Relaxed structures: F-43m LuNiSb(110) on F-43m BP(110)

1 cell of LuNiSb(110) on 2 of BP(110), with [1-10] along [001]; the film is strained by +3.3% and +3.3% in the plane and −2.2% along its normal. The learned potential PET-MAD placed the film on the substrate, for up to three pairs of terminations. DFT then relaxed up to 6 Å on each side of the interface, with the rest of the substrate held and the rest of the film rigid, and the same atoms of each slab alone.

The interface (28 B, 11 Lu, 11 Ni, 28 P and 11 Sb atoms), relaxed in r2SCAN+rVV10:
89
Lattice="0 4.527 0 -6.4021 0 0 0 0 57.6" pbc="T T F"
P -3.201 1.087 6.639
P 0 1.087 6.639
B -4.801 2.029 7.11
B -1.599 2.029 7.11
B -3.201 0.004 8.358
B 0 0.004 8.358
P -4.801 3.427 8.38
P -1.6 3.427 8.38
P -6.401 1.128 9.978
P -3.2 1.128 9.978
B -4.801 2.262 9.991
B -1.599 2.262 9.991
B -3.201 0 11.584
B 0 0 11.584
P -4.802 3.395 11.584
P -1.601 3.395 11.584
P -3.201 1.132 13.185
P 0 1.132 13.185
B -4.802 2.264 13.185
B -1.601 2.264 13.185
B -3.201 0 14.785
B 0 0 14.785
P -4.802 3.395 14.785
P -1.601 3.395 14.785
P -3.201 1.132 16.386
P 0 1.132 16.386
B -4.802 2.264 16.386
B -1.601 2.264 16.386
B -3.201 0 17.986
B 0 0 17.986
P -4.802 3.395 17.986
P -1.601 3.395 17.986
P -3.201 1.132 19.587
P 0 1.132 19.587
B -4.802 2.264 19.587
B -1.601 2.264 19.587
B -3.201 0 21.187
B 0 0 21.187
P -4.802 3.395 21.187
P -1.601 3.395 21.187
P -6.399 1.129 22.799
P -3.198 1.128 22.788
B -4.801 2.26 22.783
B -1.593 2.258 22.787
P -4.8 3.386 24.38
P -1.587 3.39 24.389
B -6.39 4.526 24.415
B -3.197 4.507 24.379
P -3.209 1.127 25.96
B -1.601 2.208 25.973
B -4.773 2.268 25.971
P -6.386 1.13 26.054
P -1.599 3.443 27.445
B -3.177 0.026 27.544
P -4.75 3.359 27.617
B -6.382 4.389 27.562
Lu -5.61 1.431 29.39
Ni -0.951 3.524 29.5
Sb -2.471 1.208 29.592
Ni -4.153 1.26 31.642
Sb -5.762 3.563 31.618
Lu -2.597 3.512 31.68
Lu -5.779 1.276 33.774
Sb -2.551 1.261 33.793
Ni -0.945 3.535 33.785
Ni -4.151 1.269 35.925
Sb -5.75 3.532 35.924
Lu -2.576 3.532 35.926
Lu -5.777 1.268 38.07
Sb -2.549 1.268 38.068
Ni -0.95 3.533 38.069
Ni -4.151 1.269 40.213
Sb -5.75 3.532 40.211
Lu -2.576 3.532 40.213
Lu -5.777 1.268 42.357
Sb -2.549 1.268 42.355
Ni -0.95 3.533 42.357
Ni -4.151 1.269 44.5
Sb -5.75 3.532 44.499
Lu -2.576 3.532 44.501
Lu -5.784 1.269 46.633
Sb -2.555 1.268 46.636
Ni -0.944 3.53 46.641
Ni -4.177 1.268 48.78
Sb -5.741 3.533 48.788
Lu -2.59 3.53 48.795
Ni -0.994 3.53 50.763
Lu -5.784 1.271 50.899
Sb -2.519 1.266 50.999

The strained slab of F-43m LuNiSb(110) alone (11 Lu, 11 Ni and 11 Sb atoms), relaxed in r2SCAN+rVV10:
33
Lattice="0 4.527 0 -6.4021 0 0 0 0 35.84" pbc="T T F"
Sb -2.467 1.186 7.131
Lu -5.738 1.186 7.272
Ni -0.908 3.449 7.412
Sb -5.671 3.449 9.349
Lu -2.531 3.449 9.332
Ni -4.157 1.186 9.364
Lu -5.733 1.186 11.494
Sb -2.493 1.186 11.491
Ni -0.882 3.449 11.502
Ni -4.091 1.187 13.634
Sb -5.69 3.449 13.632
Lu -2.517 3.449 13.634
Lu -5.718 1.186 15.778
Sb -2.489 1.186 15.776
Ni -0.89 3.45 15.778
Ni -4.091 1.187 17.921
Sb -5.69 3.449 17.92
Lu -2.517 3.449 17.922
Lu -5.718 1.186 20.065
Sb -2.489 1.186 20.063
Ni -0.89 3.45 20.065
Ni -4.091 1.187 22.209
Sb -5.69 3.449 22.207
Lu -2.517 3.449 22.209
Lu -5.725 1.186 24.341
Sb -2.496 1.185 24.345
Ni -0.885 3.447 24.349
Ni -4.117 1.185 26.488
Lu -2.531 3.447 26.503
Sb -5.681 3.45 26.496
Ni -0.934 3.447 28.472
Lu -5.724 1.188 28.607
Sb -2.459 1.184 28.707
